Relaxed structures from a DFT study of these cases:
- an O vacancy near the interface of amorphous Al2O3 on amorphous InGa3Zn2O8
- an O vacancy with added 2 H near the interface of amorphous Al2O3 on amorphous InGa3Zn2O8

They can include metastable forms and reference structures, such as a clean host or a free molecule. Learned potentials proposed many of the starting structures, and made any amorphous part.

A periodic cell (Al52Ga30H2In10O157Zn20), relaxed in r2SCAN:
271
Lattice="11 0 0 0 11 0 0 0 25.3497" pbc="T T T"
O 7.88 9.387 0.238
Ga 8.374 3.92 0.26
O 0.299 9.923 0.298
In 2.534 3.906 0.419
Zn 7.559 0.337 0.721
Zn 3.625 0.681 0.67
O 5.643 7.196 0.768
Ga 9.596 9.106 0.941
Ga 5.558 5.239 0.968
Ga 3.429 7.338 1.011
O 5.806 3.197 1.214
O 3.698 5.471 1.16
O 8.945 5.474 1.202
O 1.517 7.736 1.21
In 10.981 6.204 1.264
O 8.973 2.834 1.648
O 3.005 2.298 1.661
Zn 10.918 2.885 1.696
O 3.293 10.114 1.719
O 0.37 1.007 1.771
Zn 1.446 9.713 1.915
O 8.976 10.567 2.149
O 6.26 0.352 2.182
O 0.774 4.474 2.33
O 9.854 7.807 2.335
Ga 6.022 2.095 2.626
O 6.002 5.495 2.814
Zn 8.308 6.4 2.827
O 3.919 7.825 2.774
O 7.253 7.991 3.146
Ga 10.286 0.396 3.152
Zn 8.664 3.678 3.314
Ga 5.609 7.278 3.308
Ga 2.8 2.02 3.435
Ga 3.839 9.87 3.442
In 7.267 10.01 3.47
O 0.361 9.842 3.596
O 4.623 2.541 3.863
Zn 4.747 4.573 3.899
O 0.93 6.723 3.872
O 7.248 2.444 3.966
Ga 10.697 8.085 3.964
O 2.849 0.356 4.112
Ga 1.238 4.819 4.08
O 9.975 1.847 4.292
Zn 2.779 7.14 4.318
O 8.682 5.223 4.376
O 5.396 9.792 4.405
O 1.726 2.944 4.563
O 3.08 5.206 4.681
O 2.914 8.929 5.011
O 8.605 10.676 4.952
O 5.101 7.226 5.133
Zn 1.587 10.383 5.116
Ga 8.277 1.512 5.229
Ga 5.445 2.449 5.57
O 5.856 4.255 5.634
O 9.971 7.972 5.615
O 0.475 4.683 5.816
Zn 10.658 2.899 5.855
Ga 4.578 8.858 5.957
O 6.616 1.165 6.157
In 7.758 4.958 6.29
Zn 4.74 5.86 6.371
O 8.733 2.83 6.536
In 2.393 3.828 6.509
Zn 10.673 6.303 6.577
O 0.491 10.286 6.638
O 3.993 2.409 6.731
In 9.044 9.538 6.684
O 4.451 10.454 6.987
O 6.986 9.151 7.151
O 0.89 2.44 7.432
O 1.33 7.019 7.356
Ga 6.231 10.801 7.376
O 9.162 5.709 7.57
O 6.25 6.031 7.622
O 3.602 5.055 7.726
O 4.129 8.037 7.741
Ga 0.832 8.707 7.656
Zn 1.407 0.551 7.766
O 8.765 0.174 8.125
Ga 4.36 1.885 8.448
O 10.097 8.722 8.351
In 7.945 2.146 8.492
O 6.029 1.121 8.724
Zn 2.807 6.673 8.663
In 6.089 7.829 8.719
Ga 3.764 9.774 8.653
O 1.935 9.518 8.842
O 3.043 0.734 8.911
O 7.016 3.96 8.92
Ga 5.333 4.806 8.87
Ga 0.243 2.7 9.177
Zn 8.724 5.005 9.299
O 9.538 3.165 9.592
O 5.373 9.662 9.618
O 0.149 0.846 9.659
O 4.389 3.266 9.663
Ga 9.496 7.86 9.805
O 1.436 3.91 9.863
O 4.762 6.29 9.898
Ga 9.49 10.944 9.854
O 7.709 7.532 9.955
Zn 1.773 0.022 10.358
O 9.909 6.209 10.498
O 1.957 6.857 10.525
Zn 6.206 0.171 10.566
O 8.097 0.975 10.591
Ga 2.929 3.254 10.779
O 9.848 9.412 10.92
In 0.655 5.342 11.296
O 2.862 9.776 11.273
O 2.266 1.708 11.55
Zn 7.848 6.461 11.564
Ga 4.365 6.169 11.688
In 9.008 2.63 11.781
Ga 2.183 8.195 11.772
O 7.962 4.449 11.915
O 3.309 4.611 11.971
O 5.199 0.829 12.094
O 10.786 3.614 12.266
O 6.031 6.169 12.425
Zn 3.503 0.122 12.504
O 10.165 0.94 12.718
Ga 9.97 8.966 12.734
O 3.566 7.454 12.814
Ga 0.913 1.505 12.896
O 8.491 7.802 12.918
O 0.656 8.178 12.923
Al 6.797 4.764 13.162
Ga 6.04 1.788 13.379
O 5.563 3.552 13.439
O 1.033 5.553 13.38
O 1.859 0.011 13.531
O 7.855 1.876 13.451
Zn 3.685 4.047 13.743
Al 0.115 4.135 14.031
O 6.984 10.263 13.955
Ga 8.893 0.487 14.129
O 1.284 2.739 14.146
H 9.76 5.444 14.087
Ga 7.256 8.457 14.115
Al 0.793 7.017 14.306
O 9.739 9.84 14.346
Al 3.825 7.53 14.62
O 7.352 5.541 14.671
H 9.78 3.382 14.811
O 4.213 5.722 14.955
O 5.765 7.659 14.998
O 3.454 9.323 15.041
O 5.517 1.408 15.166
Al 2.083 10.528 15.179
Al 8.97 6.257 15.313
O 2.206 6.957 15.304
O 10.453 7.346 15.388
Al 6.521 10.992 15.514
O 3.286 3.491 15.577
Al 5.847 5.795 15.664
O 8.193 8.146 15.818
Al 1.552 2.55 15.946
O 0.871 4.414 15.872
Al 2.566 5.246 15.895
O 8.2 0.367 15.961
Al 10.054 8.989 15.977
O 0.748 9.726 16.045
O 2.463 1.005 16.066
Al 4.812 2.751 16.188
O 10.872 1.942 16.483
Al 9.934 3.485 16.538
O 5.89 4.128 16.454
O 5.807 9.787 16.507
O 9.066 5.133 16.701
Al 4.14 9.345 16.689
Al 6.564 8.15 16.777
O 8.225 2.856 17.052
O 4.301 7.683 17.14
O 6.726 6.36 17.171
Al 7.451 4.438 17.295
Al 8.175 1.205 17.532
O 2.72 5.385 17.638
O 3.037 10.212 17.627
O 4.492 1.977 17.69
Al 1.283 9.669 17.761
Al 2.866 1.067 17.948
O 1.837 2.686 17.867
O 10.289 9.128 18.056
Al 3.045 7.038 18.205
O 1.563 8.012 18.247
O 6.691 0.587 18.283
O 10.472 3.571 18.328
Al 0.095 1.83 18.38
Al 1.37 4.388 18.427
O 7.037 8.546 18.432
O 1.085 0.245 18.57
O 9.509 0.816 18.58
O 0.283 5.781 18.606
Al 7.411 6.82 18.906
Al 10.911 7.467 18.95
O 7.689 4.83 19.032
Al 9.638 5.086 19.031
O 9.156 6.884 19.059
Al 5.323 1.571 19.221
Al 6.546 10.07 19.368
Al 9.591 10.236 19.363
O 3.603 0.932 19.677
O 4.914 9.362 19.702
O 3.603 6.835 19.847
O 6.134 2.953 20.129
O 2.009 4.319 20.149
O 6.12 6.467 20.085
O 0.63 1.93 20.197
O 8.103 10.023 20.247
Al 1.109 0.198 20.458
Al 6.29 4.733 20.53
O 5.944 0.501 20.616
O 2.237 9.778 20.598
O 9.915 4.765 20.744
O 0.338 7.523 20.684
Al 5.069 7.843 20.69
Al 3.914 10.466 20.689
O 10.594 10.313 20.771
Al 3.078 5.54 20.898
Al 1.411 3.043 21.255
O 4.517 4.631 21.413
Al 6.726 1.866 21.49
Al 0.186 5.872 21.585
Al 1.863 8.194 21.555
O 6.391 8.552 21.709
O 3.726 8.256 21.914
Al 7.737 9.57 21.923
O 8.394 2.372 22.013
O 7.317 4.91 22.047
O 1.935 6.302 22.001
O 2.814 2.467 22.248
Al 9.003 4.242 22.194
O 1.128 0.446 22.264
O 0.533 3.986 22.43
O 4.061 10.963 22.481
Al 10.761 10.204 22.594
Al 4.256 3.402 22.666
O 9.236 9.077 22.742
O 9.928 6.07 22.823
O 7.243 0.097 22.889
O 5.755 2.479 22.85
Al 2.608 0.843 23.036
O 0.95 8.87 23.058
Al 8.559 1.358 23.487
Al 6.678 5.79 23.461
O 5.103 6.415 23.465
Al 4.316 7.939 23.516
Al 5.507 10.818 23.543
Al 9.349 7.501 23.582
O 10.073 0.498 23.889
O 9.347 3.816 23.988
Al 0.112 4 24.1
O 7.684 7.124 24.077
O 5.471 9.168 24.197
O 4.133 3.503 24.426
O 2.182 0.576 24.692
O 2.976 8.031 24.659
Al 5.792 2.62 24.775
O 6.711 4.591 24.838
Al 1.149 8.413 24.801
O 5.207 0.889 24.91
O 7.617 1.934 24.886
O 0.994 5.198 25.024
O 10.363 7.731 25.018
O 0.583 2.622 25.107
Al 6.67 8.206 25.097
Al 0.476 0.774 25.24

A periodic cell (Al52Ga30H2In10O157Zn20), relaxed in r2SCAN:
271
Lattice="11 0 0 0 11 0 0 0 25.3497" pbc="T T T"
Ga 8.372 3.931 0.245
O 7.885 9.405 0.24
O 0.304 9.94 0.306
In 2.525 3.918 0.432
Zn 7.581 0.351 0.736
Zn 3.625 0.686 0.681
O 5.619 7.21 0.734
Ga 9.604 9.119 0.941
Ga 5.552 5.242 0.958
Ga 3.461 7.357 0.992
O 5.817 3.201 1.208
O 3.698 5.483 1.155
O 8.975 5.477 1.172
O 1.541 7.754 1.199
In 0.008 6.222 1.265
O 8.98 2.828 1.613
O 3.019 2.301 1.659
Zn 10.92 2.893 1.692
O 3.318 10.106 1.713
O 0.388 1.022 1.776
Zn 1.467 9.715 1.915
O 6.285 0.347 2.198
O 9 10.578 2.158
O 0.812 4.471 2.296
O 9.871 7.82 2.325
Ga 6.043 2.096 2.618
O 6.022 5.505 2.791
Zn 8.325 6.412 2.784
O 3.943 7.822 2.771
O 7.27 8.004 3.082
Ga 10.316 0.401 3.162
Zn 8.691 3.675 3.28
Ga 5.636 7.285 3.307
Ga 2.827 2.013 3.434
Ga 3.877 9.86 3.432
In 7.315 10.009 3.494
O 0.394 9.85 3.598
O 4.648 2.547 3.849
O 0.938 6.724 3.816
O 7.281 2.454 3.942
Zn 4.778 4.583 3.894
Ga 1.26 4.817 4.049
Ga 10.709 8.093 3.959
O 2.891 0.345 4.113
O 10.003 1.874 4.275
O 8.716 5.231 4.316
Zn 2.778 7.131 4.285
O 5.435 9.745 4.39
O 1.755 2.953 4.542
O 3.104 5.216 4.659
O 2.954 8.901 5.002
O 8.672 10.679 4.974
O 5.184 7.189 5.137
Zn 1.633 10.355 5.116
Ga 8.307 1.515 5.204
Ga 5.47 2.442 5.552
O 5.89 4.247 5.614
O 9.995 8.001 5.605
Zn 10.67 2.945 5.847
O 0.5 4.714 5.774
Ga 4.614 8.804 5.937
O 6.632 1.126 6.082
In 7.798 4.959 6.213
Zn 4.796 5.853 6.405
O 8.741 2.818 6.522
In 2.435 3.873 6.476
Zn 10.722 6.349 6.562
O 4.016 2.412 6.702
O 0.58 10.236 6.669
In 9.163 9.603 6.766
O 4.499 10.397 6.95
O 7.097 9.164 7.207
O 1.428 6.982 7.335
Ga 6.266 10.782 7.319
O 0.959 2.502 7.374
O 9.217 5.65 7.482
O 6.317 5.965 7.645
Zn 1.425 0.595 7.714
O 3.656 5.039 7.741
O 4.225 7.985 7.729
Ga 0.923 8.663 7.704
O 8.927 0.186 8.267
O 10.173 8.55 8.3
Ga 4.381 1.876 8.413
In 8.005 2.119 8.492
O 6.056 1.11 8.648
Ga 3.831 9.732 8.625
Zn 2.874 6.656 8.686
In 6.165 7.801 8.729
O 3.102 0.666 8.83
Ga 5.416 4.776 8.918
O 2.042 9.377 8.929
Ga 0.353 2.723 9.134
O 7.09 3.926 9.077
Zn 8.729 5.074 9.228
O 0.335 0.853 9.473
O 9.639 3.184 9.534
O 5.414 9.63 9.633
O 4.449 3.235 9.654
Ga 9.509 7.82 9.795
O 1.543 3.926 9.861
O 4.829 6.248 9.943
O 7.77 7.269 9.903
Ga 9.646 0.105 10.112
Zn 1.876 0.001 10.304
O 10.005 6.16 10.423
Zn 6.194 0.196 10.513
O 8.011 1.069 10.578
O 2.081 6.854 10.612
Ga 3.033 3.291 10.812
O 9.777 9.362 10.865
In 0.701 5.335 11.225
O 2.911 9.796 11.338
O 2.369 1.725 11.521
In 9.072 2.643 11.603
Ga 4.371 6.337 11.728
Zn 7.81 6.355 11.657
Ga 2.151 8.254 11.836
O 10.284 0.818 11.92
O 5.162 0.942 12.014
O 3.416 4.66 12.019
O 8.13 4.49 12.097
O 10.909 3.454 12.214
O 6.024 6.875 12.395
Zn 3.476 0.193 12.536
Ga 0.859 1.507 12.692
Ga 9.836 9.006 12.682
O 8.436 7.811 12.919
O 0.583 8.248 12.931
O 3.447 7.452 12.954
Ga 6.015 1.804 13.321
O 0.644 5.574 13.323
O 1.767 0.023 13.501
O 7.868 2.175 13.522
O 5.738 3.635 13.529
Ga 6.691 8.257 13.482
Al 7.444 4.097 13.628
Zn 3.874 4.122 13.767
O 6.565 10.064 13.774
Al 0.221 3.993 13.953
O 1.318 2.623 14.104
Al 0.697 7.029 14.245
O 9.623 9.984 14.227
H 10.344 1.655 14.272
Ga 9.126 0.8 14.42
H 9.681 3.847 14.678
O 7.503 5.503 14.728
Al 3.714 7.509 14.777
O 4.185 5.713 15.012
O 5.479 1.384 15.088
O 5.786 7.608 15.059
O 3.325 9.303 15.093
Al 1.958 10.507 15.146
O 10.282 7.278 15.229
O 2.075 6.838 15.274
Al 6.395 10.857 15.315
O 3.284 3.455 15.546
Al 5.868 5.79 15.605
Al 8.712 6.523 15.723
Al 9.933 9.007 15.724
O 0.835 4.34 15.804
O 8.023 0.36 15.882
Al 1.544 2.498 15.924
Al 2.526 5.178 15.903
O 8.278 8.28 16.044
O 0.593 9.702 16.039
O 2.392 0.942 16.078
Al 4.804 2.714 16.175
O 5.898 4.119 16.437
O 10.823 1.995 16.467
O 5.712 9.807 16.503
Al 9.998 3.584 16.567
Al 6.597 8.242 16.715
Al 4.049 9.35 16.734
O 9.101 5.171 16.807
O 8.248 2.862 16.951
O 4.144 7.638 17.027
O 6.843 6.385 17.08
Al 7.449 4.407 17.319
Al 8.09 1.2 17.481
O 2.658 5.34 17.637
O 4.45 1.945 17.671
O 2.934 10.18 17.683
Al 1.147 9.648 17.802
O 1.801 2.68 17.85
Al 2.801 1.033 17.963
Al 2.967 7.005 18.189
O 1.513 7.98 18.226
O 6.65 0.604 18.304
O 10.351 9.154 18.3
Al 0.048 1.839 18.384
O 10.462 3.587 18.352
O 6.929 8.541 18.433
O 9.447 0.83 18.525
Al 1.349 4.369 18.494
O 1.026 0.273 18.577
O 0.271 5.785 18.687
Al 7.375 6.849 18.905
O 7.654 4.81 19.037
Al 10.878 7.494 19.016
Al 9.612 5.104 19.06
O 9.115 6.887 19.064
Al 5.271 1.565 19.226
Al 6.493 10.079 19.383
Al 9.56 10.296 19.419
O 3.55 0.935 19.686
O 4.85 9.372 19.683
O 3.578 6.823 19.816
O 6.094 2.946 20.127
O 6.079 6.455 20.053
O 0.599 1.966 20.201
O 2.027 4.299 20.174
O 8.056 10.031 20.245
Al 1.067 0.233 20.482
Al 6.254 4.728 20.535
O 5.889 0.495 20.622
O 2.167 9.79 20.607
O 0.289 7.536 20.745
Al 5.033 7.847 20.658
Al 3.856 10.457 20.697
O 9.88 4.769 20.768
O 10.52 10.432 20.846
Al 3.068 5.551 20.908
Al 1.411 3.037 21.283
O 4.507 4.64 21.417
Al 6.697 1.85 21.488
Al 0.169 5.865 21.62
Al 1.823 8.209 21.577
O 6.369 8.551 21.663
O 3.701 8.272 21.889
Al 7.715 9.567 21.923
O 8.365 2.374 21.998
O 7.29 4.92 22.044
O 1.926 6.316 22.002
Al 8.961 4.229 22.196
O 1.123 0.494 22.284
O 2.817 2.479 22.269
O 0.542 4.014 22.432
O 4.037 10.959 22.486
Al 10.738 10.244 22.632
Al 4.252 3.421 22.68
O 9.213 9.086 22.753
O 7.224 0.111 22.871
O 5.74 2.481 22.851
O 9.913 6.064 22.86
Al 2.607 0.859 23.058
O 0.937 8.908 23.072
O 5.086 6.427 23.427
Al 8.547 1.376 23.485
Al 6.664 5.812 23.457
Al 4.313 7.958 23.49
Al 5.493 10.835 23.536
Al 9.343 7.512 23.594
O 10.056 0.515 23.909
O 9.339 3.783 23.97
Al 0.103 4.016 24.099
O 7.669 7.145 24.074
O 5.479 9.18 24.169
O 4.136 3.522 24.438
O 2.981 8.053 24.641
O 2.181 0.58 24.708
Al 5.783 2.619 24.779
O 6.712 4.613 24.832
Al 1.156 8.435 24.805
O 5.191 0.894 24.907
O 7.599 1.935 24.881
O 0.994 5.213 25.013
O 10.368 7.75 25.019
O 0.588 2.636 25.1
Al 6.668 8.232 25.097
Al 0.479 0.79 25.255

A periodic cell (Al52Ga30H2In10O157Zn20, charge +1, net moment 1 μB), relaxed in r2SCAN:
271
Lattice="11 0 0 0 11 0 0 0 25.3497" pbc="T T T"
O 7.885 9.4 0.233
Ga 8.375 3.924 0.257
O 0.303 9.931 0.301
In 2.537 3.913 0.428
Zn 7.569 0.35 0.725
Zn 3.628 0.682 0.672
O 5.625 7.2 0.73
Ga 9.601 9.115 0.939
Ga 5.558 5.244 0.969
Ga 3.446 7.347 1.008
O 5.816 3.207 1.216
O 3.7 5.476 1.167
O 8.956 5.48 1.184
O 1.528 7.743 1.209
In 10.991 6.212 1.262
O 8.977 2.836 1.642
O 3.013 2.299 1.661
Zn 10.921 2.89 1.698
O 3.3 10.111 1.716
O 0.377 1.014 1.779
Zn 1.451 9.715 1.917
O 8.982 10.576 2.147
O 6.263 0.362 2.181
O 0.784 4.478 2.326
O 9.858 7.813 2.33
Ga 6.023 2.103 2.628
O 6.008 5.509 2.812
Zn 8.309 6.409 2.797
O 3.933 7.827 2.778
O 7.255 8.001 3.118
Ga 10.289 0.404 3.155
Zn 8.668 3.681 3.306
Ga 5.618 7.286 3.33
Ga 2.803 2.02 3.435
Ga 3.85 9.873 3.438
In 7.273 10.018 3.461
O 0.362 9.846 3.597
O 4.624 2.55 3.863
Zn 4.746 4.581 3.889
O 0.927 6.727 3.872
O 7.248 2.457 3.969
Ga 10.696 8.09 3.96
O 2.859 0.357 4.112
Ga 1.243 4.824 4.076
O 9.973 1.859 4.293
Zn 2.775 7.147 4.304
O 8.694 5.239 4.351
O 5.406 9.791 4.402
O 1.732 2.95 4.563
O 3.085 5.219 4.683
O 8.605 10.688 4.948
O 2.927 8.926 5.013
Zn 1.595 10.375 5.107
Ga 8.275 1.525 5.231
O 5.138 7.229 5.153
Ga 5.447 2.457 5.567
O 5.856 4.265 5.63
O 9.981 7.986 5.618
Zn 10.659 2.906 5.845
O 0.478 4.688 5.813
Ga 4.593 8.861 5.953
O 6.62 1.179 6.166
In 7.76 4.982 6.245
Zn 4.74 5.859 6.376
O 8.727 2.854 6.538
In 2.397 3.836 6.503
Zn 10.674 6.307 6.563
O 0.504 10.295 6.637
O 3.997 2.418 6.734
In 9.039 9.548 6.673
O 4.462 10.455 6.984
O 6.989 9.152 7.153
O 0.888 2.44 7.421
O 1.31 7.022 7.378
Ga 6.241 10.809 7.381
O 9.143 5.74 7.547
O 6.253 6.011 7.64
Zn 1.446 0.567 7.72
O 3.6 5.057 7.731
O 4.135 8.033 7.74
Ga 0.826 8.717 7.656
O 8.743 0.191 8.115
O 10.091 8.769 8.364
Ga 4.359 1.892 8.451
In 7.937 2.167 8.487
Ga 3.773 9.769 8.644
O 6.03 1.132 8.729
Zn 2.805 6.681 8.655
In 6.088 7.828 8.71
O 1.947 9.5 8.844
O 3.043 0.731 8.893
Ga 5.329 4.806 8.884
O 7.009 3.96 9.019
Ga 0.241 2.682 9.162
Zn 8.707 5.01 9.258
O 9.546 3.176 9.594
O 5.38 9.667 9.613
O 0.142 0.841 9.671
O 4.38 3.267 9.677
O 1.438 3.899 9.844
Ga 9.473 7.871 9.789
Ga 9.485 10.935 9.829
O 4.741 6.287 9.907
O 7.69 7.552 9.973
Zn 1.772 10.993 10.32
O 9.876 6.21 10.469
O 1.934 6.856 10.527
Zn 6.216 0.174 10.556
O 8.11 0.976 10.598
Ga 2.919 3.252 10.783
O 9.823 9.411 10.924
In 0.617 5.335 11.217
O 2.876 9.77 11.259
O 2.29 1.681 11.527
Zn 7.849 6.456 11.556
Ga 4.357 6.149 11.69
In 9.031 2.608 11.768
Ga 2.176 8.201 11.76
O 8.065 4.466 12.011
O 3.27 4.603 12.011
O 5.23 0.828 12.104
O 10.873 3.525 12.239
O 6.031 6.134 12.422
Zn 3.525 0.12 12.473
O 10.175 0.916 12.748
Ga 9.953 8.979 12.731
Ga 0.933 1.461 12.848
O 3.557 7.441 12.804
O 8.488 7.785 12.948
O 0.666 8.25 12.942
Al 6.826 4.761 13.178
O 0.788 5.632 13.316
Ga 6.076 1.768 13.393
O 7.893 1.891 13.487
O 5.605 3.54 13.454
O 1.885 10.99 13.517
Zn 3.742 4.005 13.75
Al 0.293 4.071 13.953
O 6.972 10.264 13.976
O 1.373 2.678 14.114
Ga 7.234 8.462 14.113
Ga 8.91 0.485 14.158
H 9.589 5.003 14.286
Al 0.767 7.067 14.294
O 9.712 9.819 14.368
Al 3.819 7.521 14.595
H 9.693 3.797 14.659
O 7.364 5.563 14.694
O 4.211 5.712 14.957
O 5.754 7.65 15.002
O 3.444 9.294 15.049
O 5.53 1.407 15.182
Al 2.081 10.508 15.164
O 2.192 6.924 15.258
O 10.387 7.305 15.352
Al 8.831 6.378 15.485
Al 6.52 10.985 15.541
O 3.299 3.478 15.587
Al 5.834 5.789 15.677
O 0.89 4.407 15.769
Al 1.569 2.54 15.934
Al 2.579 5.238 15.889
O 8.161 8.142 15.861
O 8.201 0.358 15.98
Al 10.05 8.986 15.988
O 0.751 9.684 16.029
O 2.437 0.981 16.074
Al 4.818 2.736 16.205
O 10.838 2.005 16.395
O 5.884 4.126 16.469
O 5.789 9.782 16.52
Al 9.924 3.519 16.605
O 9.06 5.139 16.733
Al 4.125 9.333 16.694
Al 6.499 8.141 16.818
O 8.224 2.863 17.038
O 6.746 6.347 17.172
O 4.329 7.671 17.16
Al 7.43 4.431 17.333
Al 8.162 1.209 17.54
O 2.712 5.381 17.63
O 3.024 10.194 17.631
O 4.472 1.967 17.701
O 1.807 2.688 17.847
Al 1.276 9.655 17.758
Al 2.855 1.045 17.953
O 10.29 9.124 18.04
Al 3.054 7.03 18.22
O 1.563 7.995 18.234
O 6.682 0.589 18.282
O 10.461 3.561 18.347
Al 0.096 1.833 18.389
O 1.076 0.248 18.547
Al 1.394 4.388 18.466
O 7.024 8.532 18.454
O 9.522 0.824 18.556
O 0.279 5.763 18.594
Al 7.415 6.821 18.943
Al 10.922 7.451 18.962
O 7.7 4.825 19.054
Al 9.636 5.086 19.068
O 9.162 6.884 19.065
Al 5.306 1.563 19.236
Al 6.535 10.065 19.392
Al 9.597 10.245 19.354
O 3.581 0.918 19.683
O 4.895 9.355 19.685
O 3.602 6.823 19.857
O 6.132 2.941 20.132
O 6.109 6.45 20.09
O 0.643 1.935 20.188
O 2.022 4.316 20.166
O 8.112 10.05 20.235
Al 1.117 0.199 20.455
O 5.93 0.489 20.614
Al 6.269 4.719 20.56
O 2.222 9.766 20.581
O 0.349 7.502 20.688
Al 5.071 7.843 20.69
Al 3.902 10.444 20.698
O 9.928 4.759 20.765
O 10.601 10.317 20.76
Al 3.086 5.541 20.929
Al 1.419 3.033 21.271
O 4.519 4.614 21.419
Al 6.73 1.844 21.5
Al 0.201 5.86 21.624
Al 1.863 8.196 21.564
O 6.412 8.573 21.656
O 3.731 8.283 21.905
Al 7.75 9.588 21.916
O 8.396 2.378 22.003
O 1.949 6.311 22.025
O 7.315 4.912 22.053
Al 8.992 4.237 22.201
O 1.134 0.454 22.253
O 2.82 2.462 22.255
O 0.559 4 22.44
O 4.059 10.963 22.48
Al 10.765 10.214 22.594
Al 4.26 3.393 22.679
O 9.242 9.085 22.735
O 9.926 6.069 22.839
O 7.245 0.121 22.868
O 5.757 2.472 22.852
Al 2.61 0.841 23.042
O 0.953 8.88 23.056
O 5.103 6.428 23.406
Al 8.573 1.381 23.49
Al 6.677 5.802 23.463
Al 4.316 7.95 23.511
Al 5.509 10.833 23.539
Al 9.351 7.51 23.585
O 10.08 0.506 23.883
O 9.353 3.795 23.982
Al 0.117 4 24.108
O 7.681 7.14 24.069
O 5.486 9.176 24.171
O 4.14 3.508 24.433
O 2.183 0.571 24.694
O 2.981 8.04 24.655
Al 5.794 2.623 24.782
O 6.712 4.603 24.835
Al 1.155 8.423 24.803
O 5.207 0.893 24.911
O 7.618 1.942 24.885
O 0.998 5.202 25.024
O 10.368 7.742 25.016
O 0.591 2.624 25.11
Al 6.674 8.222 25.093
Al 0.482 0.778 25.249
